Relaxed structures from a DFT study of an adlayer of atomic Zn on Rh(111)

They can include metastable forms and reference structures, such as a clean host or a free molecule. Learned potentials proposed many of the starting structures, and made any amorphous part.

A slab (Rh64Zn8), relaxed in rev-vdW-DF2 with the first 32 atoms held:
72
Lattice="10.7803 0 0 -5.3901 9.336 0 0 0 22.5" pbc="T T F"
Rh 0 1.556 6
Rh 2.695 1.556 6
Rh 5.39 1.556 6
Rh 8.085 1.556 6
Rh -1.347 3.89 6
Rh 1.347 3.89 6
Rh 4.043 3.89 6
Rh 6.738 3.89 6
Rh -2.695 6.224 6
Rh 0 6.224 6
Rh 2.695 6.224 6
Rh 5.39 6.224 6
Rh -4.043 8.558 6
Rh -1.348 8.558 6
Rh 1.348 8.558 6
Rh 4.043 8.558 6
Rh 1.347 0.778 8.2
Rh 4.043 0.778 8.2
Rh 6.738 0.778 8.2
Rh 9.433 0.778 8.2
Rh 0 3.112 8.2
Rh 2.695 3.112 8.2
Rh 5.39 3.112 8.2
Rh 8.085 3.112 8.2
Rh -1.347 5.446 8.2
Rh 1.347 5.446 8.2
Rh 4.043 5.446 8.2
Rh 6.738 5.446 8.2
Rh -2.695 7.78 8.2
Rh 0 7.78 8.2
Rh 2.695 7.78 8.2
Rh 5.39 7.78 8.2
Rh 0 0.001 10.372
Rh 5.392 0.001 10.374
Rh -1.345 2.336 10.373
Rh 1.35 2.34 10.373
Rh 4.035 2.335 10.384
Rh 6.732 2.338 10.373
Rh 0.005 4.673 10.366
Rh 2.691 4.664 10.391
Rh 5.389 4.675 10.371
Rh 8.085 4.667 10.371
Rh -1.35 7.004 10.374
Rh 1.344 7.002 10.388
Rh 4.04 7 10.384
Rh 6.736 7.002 10.387
Rh -2.7 9.328 10.365
Rh 2.695 9.332 10.372
Rh 2.684 1.552 12.548
Rh 8.089 1.565 12.536
Rh -1.366 3.88 12.536
Rh 6.742 3.889 12.537
Rh -1.359 8.562 12.538
Rh 4.035 8.573 12.538
Rh -0.051 1.552 12.573
Rh 5.423 1.573 12.598
Rh 1.304 3.904 12.57
Rh 4.074 3.902 12.579
Rh -2.694 6.184 12.58
Rh -0.019 6.199 12.574
Rh 2.712 6.246 12.595
Rh 5.364 6.211 12.575
Rh -4.082 8.585 12.573
Rh 1.372 8.584 12.584
Zn 5.456 0.031 14.64
Zn 1.31 2.367 14.596
Zn 4.126 2.385 14.642
Zn 2.753 4.715 14.619
Zn -1.344 6.951 14.633
Zn 1.382 7.014 14.623
Zn 6.711 6.994 14.578
Zn 2.668 0.013 14.657

A slab (Rh64Zn8), relaxed in rev-vdW-DF2 with the first 32 atoms held:
72
Lattice="10.7803 0 0 -5.3901 9.336 0 0 0 22.5" pbc="T T F"
Rh 0 1.556 6
Rh 2.695 1.556 6
Rh 5.39 1.556 6
Rh 8.085 1.556 6
Rh -1.347 3.89 6
Rh 1.347 3.89 6
Rh 4.043 3.89 6
Rh 6.738 3.89 6
Rh -2.695 6.224 6
Rh 0 6.224 6
Rh 2.695 6.224 6
Rh 5.39 6.224 6
Rh -4.043 8.558 6
Rh -1.348 8.558 6
Rh 1.348 8.558 6
Rh 4.043 8.558 6
Rh 1.347 0.778 8.2
Rh 4.043 0.778 8.2
Rh 6.738 0.778 8.2
Rh 9.433 0.778 8.2
Rh 0 3.112 8.2
Rh 2.695 3.112 8.2
Rh 5.39 3.112 8.2
Rh 8.085 3.112 8.2
Rh -1.347 5.446 8.2
Rh 1.347 5.446 8.2
Rh 4.043 5.446 8.2
Rh 6.738 5.446 8.2
Rh -2.695 7.78 8.2
Rh 0 7.78 8.2
Rh 2.695 7.78 8.2
Rh 5.39 7.78 8.2
Rh 2.696 0.002 10.374
Rh 5.391 0.005 10.38
Rh 10.772 0.002 10.367
Rh -1.345 2.336 10.382
Rh 1.344 2.336 10.375
Rh 4.038 2.336 10.381
Rh 6.736 2.331 10.385
Rh -0.002 4.666 10.374
Rh 2.697 4.667 10.37
Rh 5.386 4.667 10.372
Rh 8.081 4.662 10.37
Rh -4.045 7.006 10.37
Rh -1.344 7.007 10.373
Rh 1.348 6.999 10.378
Rh 4.038 7.011 10.377
Rh 2.694 9.333 10.389
Rh 1.339 3.894 12.539
Rh 6.73 3.912 12.54
Rh -2.712 6.237 12.533
Rh -4.041 8.551 12.537
Rh -1.375 8.553 12.541
Rh 0.004 1.524 12.581
Rh 2.685 1.524 12.583
Rh 5.388 1.559 12.582
Rh 8.07 1.56 12.58
Rh -1.389 3.917 12.578
Rh 4.065 3.913 12.585
Rh -0.048 6.246 12.591
Rh 2.684 6.221 12.562
Rh 5.432 6.214 12.557
Rh 1.331 8.569 12.573
Rh 4.058 8.585 12.568
Zn 6.726 0.776 14.606
Zn 1.338 2.277 14.632
Zn 4.107 2.284 14.609
Zn 9.365 2.292 14.602
Zn -0.079 4.699 14.633
Zn 4.08 7 14.566
Zn 1.273 7.096 14.626
Zn 2.7 4.648 14.66

A slab (Rh64Zn10), relaxed in rev-vdW-DF2 with the first 32 atoms held:
74
Lattice="10.7803 0 0 -5.3901 9.336 0 0 0 22.5" pbc="T T F"
Rh 0 1.556 6
Rh 2.695 1.556 6
Rh 5.39 1.556 6
Rh 8.085 1.556 6
Rh -1.347 3.89 6
Rh 1.347 3.89 6
Rh 4.043 3.89 6
Rh 6.738 3.89 6
Rh -2.695 6.224 6
Rh 0 6.224 6
Rh 2.695 6.224 6
Rh 5.39 6.224 6
Rh -4.043 8.558 6
Rh -1.348 8.558 6
Rh 1.348 8.558 6
Rh 4.043 8.558 6
Rh 1.347 0.778 8.2
Rh 4.043 0.778 8.2
Rh 6.738 0.778 8.2
Rh 9.433 0.778 8.2
Rh 0 3.112 8.2
Rh 2.695 3.112 8.2
Rh 5.39 3.112 8.2
Rh 8.085 3.112 8.2
Rh -1.347 5.446 8.2
Rh 1.347 5.446 8.2
Rh 4.043 5.446 8.2
Rh 6.738 5.446 8.2
Rh -2.695 7.78 8.2
Rh 0 7.78 8.2
Rh 2.695 7.78 8.2
Rh 5.39 7.78 8.2
Rh 0.001 -0.001 10.376
Rh 2.696 0.001 10.377
Rh 5.39 0 10.376
Rh 8.085 -0.001 10.376
Rh -1.347 2.334 10.376
Rh 1.352 2.338 10.372
Rh 4.042 2.329 10.389
Rh 6.729 2.339 10.37
Rh -2.695 4.668 10.376
Rh 0 4.668 10.377
Rh 2.693 4.67 10.387
Rh 5.394 4.671 10.389
Rh -4.043 7.001 10.377
Rh -1.348 7.002 10.354
Rh 1.347 7.002 10.377
Rh 4.041 6.996 10.372
Rh -0.018 1.553 12.538
Rh 8.092 1.552 12.535
Rh -2.697 6.231 12.546
Rh -0.012 6.231 12.548
Rh -1.355 8.556 12.546
Rh 4.036 8.575 12.538
Rh 2.657 1.563 12.582
Rh 5.419 1.561 12.581
Rh -1.351 3.854 12.602
Rh 1.33 3.865 12.583
Rh 4.038 3.892 12.594
Rh 6.748 3.863 12.581
Rh 2.707 6.252 12.583
Rh 5.365 6.253 12.582
Rh -4.085 8.582 12.599
Rh 1.377 8.579 12.602
Zn 2.627 0.039 14.647
Zn 5.447 0.039 14.646
Zn -0.001 4.6 14.648
Zn 8.079 4.599 14.646
Zn 1.406 7.037 14.648
Zn 6.67 7.042 14.647
Zn 4.042 2.314 14.65
Zn 2.677 4.679 14.652
Zn 5.407 4.678 14.65
Zn -1.355 7.006 14.682

A slab (Rh64Zn10), relaxed in rev-vdW-DF2 with the first 32 atoms held:
74
Lattice="10.7803 0 0 -5.3901 9.336 0 0 0 22.5" pbc="T T F"
Rh 0 1.556 6
Rh 2.695 1.556 6
Rh 5.39 1.556 6
Rh 8.085 1.556 6
Rh -1.347 3.89 6
Rh 1.347 3.89 6
Rh 4.043 3.89 6
Rh 6.738 3.89 6
Rh -2.695 6.224 6
Rh 0 6.224 6
Rh 2.695 6.224 6
Rh 5.39 6.224 6
Rh -4.043 8.558 6
Rh -1.348 8.558 6
Rh 1.348 8.558 6
Rh 4.043 8.558 6
Rh 1.347 0.778 8.2
Rh 4.043 0.778 8.2
Rh 6.738 0.778 8.2
Rh 9.433 0.778 8.2
Rh 0 3.112 8.2
Rh 2.695 3.112 8.2
Rh 5.39 3.112 8.2
Rh 8.085 3.112 8.2
Rh -1.347 5.446 8.2
Rh 1.347 5.446 8.2
Rh 4.043 5.446 8.2
Rh 6.738 5.446 8.2
Rh -2.695 7.78 8.2
Rh 0 7.78 8.2
Rh 2.695 7.78 8.2
Rh 5.39 7.78 8.2
Rh 2.699 0.001 10.362
Rh 5.388 -0.001 10.381
Rh 8.083 -0.001 10.367
Rh -1.339 2.332 10.38
Rh 1.352 2.329 10.375
Rh 4.04 2.334 10.379
Rh 6.734 2.332 10.379
Rh -2.693 4.675 10.38
Rh -0.005 4.666 10.364
Rh 2.693 4.666 10.381
Rh 5.387 4.67 10.367
Rh -4.044 7.003 10.379
Rh -1.349 7.006 10.376
Rh 1.345 7.002 10.38
Rh 4.05 7.007 10.381
Rh -5.389 9.332 10.38
Rh 8.075 1.57 12.535
Rh 6.74 3.885 12.537
Rh -4.032 8.575 12.55
Rh 2.683 1.536 12.565
Rh -0.035 1.57 12.602
Rh 5.412 1.574 12.6
Rh -1.39 3.875 12.57
Rh 1.338 3.888 12.555
Rh 4.066 3.903 12.578
Rh -2.707 6.202 12.601
Rh -0.013 6.228 12.559
Rh 2.694 6.229 12.601
Rh 5.392 6.197 12.575
Rh -1.377 8.57 12.566
Rh 1.363 8.578 12.577
Rh 4.014 8.582 12.572
Zn 5.414 0.041 14.632
Zn 10.749 0.03 14.633
Zn 4.085 2.338 14.629
Zn -0.024 4.655 14.617
Zn 6.743 6.98 14.631
Zn 1.329 2.31 14.651
Zn 2.757 4.645 14.674
Zn -1.379 7.004 14.652
Zn 4.072 7.024 14.655
Zn 1.359 7.071 14.677

A slab (Rh64Zn10), relaxed in rev-vdW-DF2 with the first 32 atoms held:
74
Lattice="10.7803 0 0 -5.3901 9.336 0 0 0 22.5" pbc="T T F"
Rh 0 1.556 6
Rh 2.695 1.556 6
Rh 5.39 1.556 6
Rh 8.085 1.556 6
Rh -1.347 3.89 6
Rh 1.347 3.89 6
Rh 4.043 3.89 6
Rh 6.738 3.89 6
Rh -2.695 6.224 6
Rh 0 6.224 6
Rh 2.695 6.224 6
Rh 5.39 6.224 6
Rh -4.043 8.558 6
Rh -1.348 8.558 6
Rh 1.348 8.558 6
Rh 4.043 8.558 6
Rh 1.347 0.778 8.2
Rh 4.043 0.778 8.2
Rh 6.738 0.778 8.2
Rh 9.433 0.778 8.2
Rh 0 3.112 8.2
Rh 2.695 3.112 8.2
Rh 5.39 3.112 8.2
Rh 8.085 3.112 8.2
Rh -1.347 5.446 8.2
Rh 1.347 5.446 8.2
Rh 4.043 5.446 8.2
Rh 6.738 5.446 8.2
Rh -2.695 7.78 8.2
Rh 0 7.78 8.2
Rh 2.695 7.78 8.2
Rh 5.39 7.78 8.2
Rh 2.695 0 10.373
Rh 8.088 0.001 10.373
Rh 1.338 2.333 10.379
Rh 4.04 2.335 10.373
Rh 6.742 2.338 10.372
Rh 9.432 2.328 10.38
Rh 0.001 4.672 10.383
Rh 2.695 4.675 10.382
Rh 5.387 4.667 10.375
Rh 8.082 4.672 10.38
Rh -4.044 7.006 10.371
Rh -1.349 7.006 10.367
Rh 1.35 7.004 10.368
Rh 4.049 7.005 10.368
Rh 0.002 9.33 10.374
Rh 5.39 9.331 10.382
Rh 5.383 1.55 12.536
Rh 2.705 1.555 12.537
Rh 8.043 1.541 12.567
Rh 0.025 1.556 12.582
Rh -1.353 3.891 12.58
Rh 1.353 3.862 12.59
Rh 4.043 3.851 12.597
Rh 6.728 3.861 12.59
Rh -2.707 6.235 12.578
Rh -0.004 6.237 12.559
Rh 2.694 6.237 12.564
Rh 5.384 6.232 12.554
Rh -4.021 8.575 12.587
Rh -1.351 8.602 12.573
Rh 1.33 8.602 12.577
Rh 4.005 8.569 12.573
Zn 0.013 0.023 14.634
Zn -1.315 2.297 14.621
Zn 5.384 4.583 14.647
Zn -1.339 7.047 14.631
Zn 1.349 7.033 14.635
Zn 0.039 4.631 14.673
Zn 2.709 4.554 14.652
Zn 8.048 4.601 14.679
Zn -4.034 7.039 14.68
Zn 4.027 7.027 14.674

A slab (Rh64Zn10), relaxed in rev-vdW-DF2 with the first 32 atoms held:
74
Lattice="10.7803 0 0 -5.3901 9.336 0 0 0 22.5" pbc="T T F"
Rh 0 1.556 6
Rh 2.695 1.556 6
Rh 5.39 1.556 6
Rh 8.085 1.556 6
Rh -1.347 3.89 6
Rh 1.347 3.89 6
Rh 4.043 3.89 6
Rh 6.738 3.89 6
Rh -2.695 6.224 6
Rh 0 6.224 6
Rh 2.695 6.224 6
Rh 5.39 6.224 6
Rh -4.043 8.558 6
Rh -1.348 8.558 6
Rh 1.348 8.558 6
Rh 4.043 8.558 6
Rh 1.347 0.778 8.2
Rh 4.043 0.778 8.2
Rh 6.738 0.778 8.2
Rh 9.433 0.778 8.2
Rh 0 3.112 8.2
Rh 2.695 3.112 8.2
Rh 5.39 3.112 8.2
Rh 8.085 3.112 8.2
Rh -1.347 5.446 8.2
Rh 1.347 5.446 8.2
Rh 4.043 5.446 8.2
Rh 6.738 5.446 8.2
Rh -2.695 7.78 8.2
Rh 0 7.78 8.2
Rh 2.695 7.78 8.2
Rh 5.39 7.78 8.2
Rh 2.693 0.004 10.383
Rh 5.389 0.002 10.383
Rh 8.084 0.003 10.372
Rh 1.34 2.336 10.378
Rh 4.049 2.335 10.376
Rh 6.748 2.337 10.381
Rh 9.427 2.331 10.365
Rh -2.696 4.669 10.376
Rh 0.001 4.67 10.375
Rh 2.693 4.665 10.374
Rh 5.39 4.664 10.373
Rh -4.037 7.003 10.371
Rh -1.347 6.992 10.382
Rh 1.342 7.005 10.369
Rh 4.048 7.002 10.374
Rh 5.388 9.335 10.375
Rh -1.357 3.892 12.542
Rh 2.701 6.234 12.536
Rh 5.367 6.228 12.539
Rh 8.085 1.533 12.583
Rh -0.015 1.565 12.566
Rh 2.682 1.568 12.572
Rh 5.394 1.565 12.574
Rh 1.369 3.915 12.597
Rh 4.035 3.937 12.573
Rh 6.704 3.92 12.59
Rh -2.732 6.231 12.588
Rh 0.031 6.235 12.585
Rh -4.059 8.529 12.582
Rh 1.379 8.536 12.572
Rh 4.01 8.531 12.574
Rh -1.355 8.551 12.579
Zn 4.043 2.392 14.631
Zn 0.05 4.711 14.649
Zn 0.051 9.305 14.63
Zn 5.367 9.281 14.604
Zn 6.738 2.345 14.658
Zn 9.408 2.314 14.673
Zn 1.371 2.387 14.685
Zn 8.026 4.701 14.651
Zn -1.337 6.981 14.656
Zn -2.738 9.277 14.67

A slab (Rh64Zn12), relaxed in rev-vdW-DF2 with the first 32 atoms held:
76
Lattice="10.7803 0 0 -5.3901 9.336 0 0 0 22.5" pbc="T T F"
Rh 0 1.556 6
Rh 2.695 1.556 6
Rh 5.39 1.556 6
Rh 8.085 1.556 6
Rh -1.347 3.89 6
Rh 1.347 3.89 6
Rh 4.043 3.89 6
Rh 6.738 3.89 6
Rh -2.695 6.224 6
Rh 0 6.224 6
Rh 2.695 6.224 6
Rh 5.39 6.224 6
Rh -4.043 8.558 6
Rh -1.348 8.558 6
Rh 1.348 8.558 6
Rh 4.043 8.558 6
Rh 1.347 0.778 8.2
Rh 4.043 0.778 8.2
Rh 6.738 0.778 8.2
Rh 9.433 0.778 8.2
Rh 0 3.112 8.2
Rh 2.695 3.112 8.2
Rh 5.39 3.112 8.2
Rh 8.085 3.112 8.2
Rh -1.347 5.446 8.2
Rh 1.347 5.446 8.2
Rh 4.043 5.446 8.2
Rh 6.738 5.446 8.2
Rh -2.695 7.78 8.2
Rh 0 7.78 8.2
Rh 2.695 7.78 8.2
Rh 5.39 7.78 8.2
Rh 2.691 -0.001 10.372
Rh 5.383 0.001 10.38
Rh 8.092 0.002 10.379
Rh -1.348 2.334 10.377
Rh 1.347 2.337 10.363
Rh 4.043 2.334 10.378
Rh 6.737 2.332 10.377
Rh -2.692 4.668 10.376
Rh -0.001 4.663 10.372
Rh 2.698 4.664 10.372
Rh 5.39 4.668 10.374
Rh -4.043 7.004 10.377
Rh -1.351 6.999 10.373
Rh 1.346 7.005 10.375
Rh 4.044 7 10.373
Rh -5.385 9.335 10.372
Rh 6.73 3.906 12.54
Rh -0.001 1.562 12.562
Rh 2.684 1.561 12.564
Rh 5.404 1.581 12.592
Rh 8.06 1.583 12.59
Rh -1.384 3.907 12.592
Rh 1.342 3.888 12.57
Rh 4.068 3.904 12.594
Rh -2.732 6.208 12.575
Rh -0.009 6.22 12.575
Rh 2.695 6.22 12.574
Rh 5.418 6.205 12.573
Rh -4.046 8.537 12.593
Rh -1.361 8.563 12.574
Rh 1.342 8.569 12.585
Rh 4.048 8.561 12.571
Zn -1.397 6.985 14.638
Zn 4.091 6.986 14.635
Zn 5.406 0.069 14.685
Zn 8.074 0.067 14.681
Zn 1.343 2.336 14.705
Zn 4.118 2.386 14.659
Zn 9.352 2.388 14.656
Zn -0.057 4.662 14.68
Zn 2.749 4.665 14.681
Zn 1.349 7.001 14.7
Zn -5.376 9.311 14.684
Zn -2.714 9.306 14.689

A slab (Rh64Zn12), relaxed in rev-vdW-DF2 with the first 32 atoms held:
76
Lattice="10.7803 0 0 -5.3901 9.336 0 0 0 22.5" pbc="T T F"
Rh 0 1.556 6
Rh 2.695 1.556 6
Rh 5.39 1.556 6
Rh 8.085 1.556 6
Rh -1.347 3.89 6
Rh 1.347 3.89 6
Rh 4.043 3.89 6
Rh 6.738 3.89 6
Rh -2.695 6.224 6
Rh 0 6.224 6
Rh 2.695 6.224 6
Rh 5.39 6.224 6
Rh -4.043 8.558 6
Rh -1.348 8.558 6
Rh 1.348 8.558 6
Rh 4.043 8.558 6
Rh 1.347 0.778 8.2
Rh 4.043 0.778 8.2
Rh 6.738 0.778 8.2
Rh 9.433 0.778 8.2
Rh 0 3.112 8.2
Rh 2.695 3.112 8.2
Rh 5.39 3.112 8.2
Rh 8.085 3.112 8.2
Rh -1.347 5.446 8.2
Rh 1.347 5.446 8.2
Rh 4.043 5.446 8.2
Rh 6.738 5.446 8.2
Rh -2.695 7.78 8.2
Rh 0 7.78 8.2
Rh 2.695 7.78 8.2
Rh 5.39 7.78 8.2
Rh 0.003 0 10.38
Rh 2.696 0.004 10.37
Rh 5.389 0.001 10.378
Rh 8.085 0 10.379
Rh -1.343 2.334 10.38
Rh 1.354 2.334 10.38
Rh 4.042 2.334 10.381
Rh 6.736 2.334 10.378
Rh -2.692 4.668 10.374
Rh 0.007 4.664 10.372
Rh 2.698 4.662 10.38
Rh 5.388 4.665 10.37
Rh -4.039 7 10.373
Rh -1.346 7 10.374
Rh 1.35 6.998 10.38
Rh 4.044 6.999 10.38
Rh -0.007 1.557 12.562
Rh 2.689 1.551 12.599
Rh 5.388 1.558 12.569
Rh 8.08 1.565 12.598
Rh -1.364 3.901 12.568
Rh 1.335 3.897 12.601
Rh 4.044 3.897 12.599
Rh 6.742 3.9 12.566
Rh -2.701 6.227 12.553
Rh -0.017 6.233 12.567
Rh 2.69 6.23 12.562
Rh 5.397 6.231 12.567
Rh -4.045 8.548 12.566
Rh -1.354 8.55 12.566
Rh 1.337 8.557 12.598
Rh 4.045 8.557 12.601
Zn 8.075 3.257 14.643
Zn -0.128 4.742 14.635
Zn 5.518 4.743 14.636
Zn -0.131 7.716 14.643
Zn 5.5 7.717 14.642
Zn -2.697 9.187 14.636
Zn 6.644 0.832 14.673
Zn 9.512 0.838 14.67
Zn 1.253 2.278 14.666
Zn 4.129 2.284 14.67
Zn 2.696 4.778 14.667
Zn 2.684 7.681 14.67

A slab (Rh64Zn12), relaxed in rev-vdW-DF2 with the first 32 atoms held:
76
Lattice="10.7803 0 0 -5.3901 9.336 0 0 0 22.5" pbc="T T F"
Rh 0 1.556 6
Rh 2.695 1.556 6
Rh 5.39 1.556 6
Rh 8.085 1.556 6
Rh -1.347 3.89 6
Rh 1.347 3.89 6
Rh 4.043 3.89 6
Rh 6.738 3.89 6
Rh -2.695 6.224 6
Rh 0 6.224 6
Rh 2.695 6.224 6
Rh 5.39 6.224 6
Rh -4.043 8.558 6
Rh -1.348 8.558 6
Rh 1.348 8.558 6
Rh 4.043 8.558 6
Rh 1.347 0.778 8.2
Rh 4.043 0.778 8.2
Rh 6.738 0.778 8.2
Rh 9.433 0.778 8.2
Rh 0 3.112 8.2
Rh 2.695 3.112 8.2
Rh 5.39 3.112 8.2
Rh 8.085 3.112 8.2
Rh -1.347 5.446 8.2
Rh 1.347 5.446 8.2
Rh 4.043 5.446 8.2
Rh 6.738 5.446 8.2
Rh -2.695 7.78 8.2
Rh 0 7.78 8.2
Rh 2.695 7.78 8.2
Rh 5.39 7.78 8.2
Rh 2.698 0.003 10.36
Rh 5.389 0.002 10.38
Rh 8.084 -0.001 10.377
Rh -1.345 2.331 10.377
Rh 1.346 2.331 10.374
Rh 4.044 2.334 10.377
Rh 6.742 2.336 10.379
Rh -0.006 4.669 10.372
Rh 2.695 4.665 10.383
Rh 5.39 4.669 10.379
Rh 8.082 4.664 10.381
Rh -1.35 6.998 10.371
Rh 1.35 7.005 10.377
Rh 4.048 7.004 10.383
Rh 6.731 6.999 10.366
Rh -5.389 9.334 10.377
Rh 8.077 1.564 12.543
Rh -0.032 1.566 12.596
Rh 2.691 1.553 12.56
Rh 5.417 1.571 12.594
Rh -1.357 3.865 12.584
Rh 1.337 3.887 12.577
Rh 4.062 3.9 12.587
Rh 6.717 3.873 12.581
Rh -2.704 6.233 12.573
Rh -0.01 6.23 12.566
Rh 2.695 6.229 12.593
Rh 5.394 6.208 12.578
Rh -4.043 8.564 12.559
Rh -1.356 8.56 12.567
Rh 1.362 8.578 12.592
Rh 4.02 8.586 12.585
Zn 8.076 4.603 14.614
Zn 2.698 0.016 14.697
Zn 10.709 0.037 14.657
Zn 5.476 0.063 14.657
Zn 1.319 2.324 14.681
Zn 4.149 2.391 14.651
Zn -0.021 4.63 14.673
Zn 2.753 4.659 14.681
Zn -1.335 7.014 14.711
Zn 4.059 7.02 14.662
Zn 6.711 6.968 14.677
Zn 1.37 7.055 14.683

A slab (Rh64Zn12), relaxed in rev-vdW-DF2 with the first 32 atoms held:
76
Lattice="10.7803 0 0 -5.3901 9.336 0 0 0 22.5" pbc="T T F"
Rh 0 1.556 6
Rh 2.695 1.556 6
Rh 5.39 1.556 6
Rh 8.085 1.556 6
Rh -1.347 3.89 6
Rh 1.347 3.89 6
Rh 4.043 3.89 6
Rh 6.738 3.89 6
Rh -2.695 6.224 6
Rh 0 6.224 6
Rh 2.695 6.224 6
Rh 5.39 6.224 6
Rh -4.043 8.558 6
Rh -1.348 8.558 6
Rh 1.348 8.558 6
Rh 4.043 8.558 6
Rh 1.347 0.778 8.2
Rh 4.043 0.778 8.2
Rh 6.738 0.778 8.2
Rh 9.433 0.778 8.2
Rh 0 3.112 8.2
Rh 2.695 3.112 8.2
Rh 5.39 3.112 8.2
Rh 8.085 3.112 8.2
Rh -1.347 5.446 8.2
Rh 1.347 5.446 8.2
Rh 4.043 5.446 8.2
Rh 6.738 5.446 8.2
Rh -2.695 7.78 8.2
Rh 0 7.78 8.2
Rh 2.695 7.78 8.2
Rh 5.39 7.78 8.2
Rh 2.693 0.001 10.363
Rh 8.084 0.001 10.363
Rh -1.345 2.333 10.38
Rh 1.35 2.335 10.382
Rh 4.045 2.333 10.38
Rh 6.74 2.335 10.382
Rh -2.695 4.665 10.382
Rh -0.002 4.669 10.364
Rh 2.696 4.665 10.382
Rh 5.388 4.669 10.364
Rh -4.04 7 10.38
Rh -1.345 7.003 10.382
Rh 1.35 7 10.38
Rh 4.045 7.003 10.382
Rh 0 9.333 10.382
Rh 5.391 9.333 10.381
Rh 2.689 1.541 12.569
Rh 8.079 1.541 12.569
Rh -0.005 1.559 12.606
Rh 5.385 1.559 12.607
Rh -1.337 3.903 12.57
Rh 1.324 3.903 12.569
Rh 4.053 3.903 12.57
Rh 6.715 3.903 12.569
Rh -2.701 6.228 12.609
Rh -0.006 6.208 12.569
Rh 2.69 6.228 12.609
Rh 5.384 6.208 12.569
Rh -4.032 8.571 12.569
Rh -1.37 8.572 12.568
Rh 1.358 8.571 12.569
Rh 4.02 8.572 12.568
Zn 1.359 2.344 14.663
Zn 4.024 2.343 14.662
Zn 6.75 2.344 14.663
Zn 9.415 2.343 14.663
Zn 2.691 4.651 14.665
Zn 8.081 4.651 14.665
Zn -1.334 7.014 14.662
Zn 1.328 7.014 14.662
Zn 4.056 7.014 14.662
Zn 6.718 7.014 14.662
Zn -0.004 9.32 14.66
Zn 5.387 9.321 14.66

A slab (Rh64Zn14), relaxed in rev-vdW-DF2 with the first 32 atoms held:
78
Lattice="10.7803 0 0 -5.3901 9.336 0 0 0 22.5" pbc="T T F"
Rh 0 1.556 6
Rh 2.695 1.556 6
Rh 5.39 1.556 6
Rh 8.085 1.556 6
Rh -1.347 3.89 6
Rh 1.347 3.89 6
Rh 4.043 3.89 6
Rh 6.738 3.89 6
Rh -2.695 6.224 6
Rh 0 6.224 6
Rh 2.695 6.224 6
Rh 5.39 6.224 6
Rh -4.043 8.558 6
Rh -1.348 8.558 6
Rh 1.348 8.558 6
Rh 4.043 8.558 6
Rh 1.347 0.778 8.2
Rh 4.043 0.778 8.2
Rh 6.738 0.778 8.2
Rh 9.433 0.778 8.2
Rh 0 3.112 8.2
Rh 2.695 3.112 8.2
Rh 5.39 3.112 8.2
Rh 8.085 3.112 8.2
Rh -1.347 5.446 8.2
Rh 1.347 5.446 8.2
Rh 4.043 5.446 8.2
Rh 6.738 5.446 8.2
Rh -2.695 7.78 8.2
Rh 0 7.78 8.2
Rh 2.695 7.78 8.2
Rh 5.39 7.78 8.2
Rh -0.001 0.004 10.372
Rh 5.389 0.005 10.372
Rh -1.348 2.338 10.371
Rh 1.349 2.339 10.372
Rh 4.042 2.338 10.372
Rh 6.739 2.339 10.372
Rh -0.001 4.672 10.374
Rh 2.695 4.662 10.38
Rh 5.389 4.672 10.374
Rh 8.085 4.662 10.38
Rh -1.347 7 10.378
Rh 1.348 6.999 10.377
Rh 4.043 7 10.378
Rh 6.738 6.999 10.377
Rh -2.697 9.334 10.36
Rh 2.693 9.334 10.36
Rh -0.005 1.563 12.593
Rh 2.69 1.556 12.568
Rh 5.386 1.564 12.596
Rh 8.081 1.556 12.567
Rh -1.337 3.896 12.58
Rh 1.326 3.896 12.581
Rh 4.054 3.896 12.58
Rh 6.717 3.896 12.58
Rh -2.7 6.219 12.598
Rh -0.005 6.21 12.591
Rh 2.691 6.22 12.597
Rh 5.385 6.21 12.59
Rh -4.048 8.563 12.573
Rh -1.35 8.563 12.572
Rh 1.342 8.563 12.573
Rh 4.04 8.563 12.572
Zn 2.696 0.002 14.698
Zn 8.085 0.002 14.697
Zn -1.334 2.385 14.692
Zn 1.337 2.384 14.692
Zn 4.051 2.386 14.691
Zn 6.731 2.385 14.691
Zn 2.693 4.657 14.673
Zn 8.084 4.656 14.672
Zn -1.323 6.957 14.692
Zn 1.321 6.955 14.693
Zn 4.066 6.957 14.692
Zn 6.709 6.956 14.692
Zn 0 9.328 14.718
Zn 5.391 9.329 14.719
